Relaxed structures from a DFT study of the gas-phase abstraction IrF6 + SiH3 → IrF5 + SiH3F

They can include metastable forms and fragments. Learned potentials proposed many of the starting structures.

The products' complex (6 F, 3 H, 1 Ir and 1 Si atoms, triplet), relaxed in ωB97X-D3(BJ):
11
pbc="F F F"
Ir -0.955 0.168 0.954
F 0.086 -0.899 2.024
F 0.522 1.351 0.751
F -0.069 -0.847 -0.658
F -1.674 1.105 2.357
F -2.377 -1.051 1.086
F -1.864 1.122 -0.324
Si 1.354 -0.301 -1.406
H 2.404 -0.352 -0.38
H 1.523 -1.326 -2.454
H 1.048 1.029 -1.95
